TiZr8 (P6/mmm)

This crystal was built from ScZr8 (P6/mmm; itself a constructed crystal) by replacing Sc by Ti.

The geometry is from r2SCAN (our DFT code, 500 eV cutoff) under symmetry constraints. Single-point runs followed with the hybrid HSE06 (our DFT code). Values from PBEsol (our DFT code) and the machine-learned potential MACE-MPA-0 follow a separate relaxation.

Computing times, on virtual CPUs of a shared AMD EPYC server
Method | k-points | One run
r2SCAN (our DFT code) | 5×5×11 | 49 s on 1 CPU
r2SCAN (VASP) | 5×5×11 | not given
PBEsol (our DFT code) | 5×5×11 | 25 s on 1 CPU
v2-sregTM (VASP) | 5×5×11 | not given
r2SCAN+SOC (our DFT code) | 5×5×11 | 74 s on 2 CPUs
HSE06 (our DFT code) | 5×5×10 | 50 s on 8 CPUs
MACE-MPA-0 | n/a | under 1 s on 1 CPU
One run is the wall time to compute the 9-atom cell from scratch, at fixed geometry with those k-points, plus any analysis of its bands, orbitals and charges, which differs between methods.

HSE06 tends to make a metal's bands too wide and its moments too large, so a GGA is often nearer to measurement. The density of states is a broadened average over interpolated bands, and can be 20% or more from the value at the Fermi level itself.

The crystal is hexagonal, P6/mmm (No. 191), with a = 8.645 Å, c = 3.110 Å. Its sites are Ti 1a (0, 0, 0); Zr 2c (1/3, 2/3, 0), 6k (0, 0.3280, 1/2).

Property | r2SCAN | HSE06 | PBEsol | MACE-MPA-0
Formation energy (eV/atom) | 0.016 | n/a | 0.015 | 0.054
Volume per atom (Å³) | 22.37 | n/a | 21.50 | 22.43
Bulk modulus (GPa) | n/a | n/a | 103 | 91
Density of states at E_F (states/eV per atom) | 0.92 | 0.67 | 1.00 | n/a
Shear modulus (GPa) | n/a | n/a | 47 | 36
Debye temperature from elasticity (K) | n/a | n/a | 317 | 281
Highest phonon at Γ (cm⁻¹) | n/a | n/a | 184 | 130

It has no band gap in r2SCAN, and the states at the Fermi level are mainly Zr d. It has none in HSE06 either.

At 0 K, PBEsol finds no imaginary vibration at the zone centre.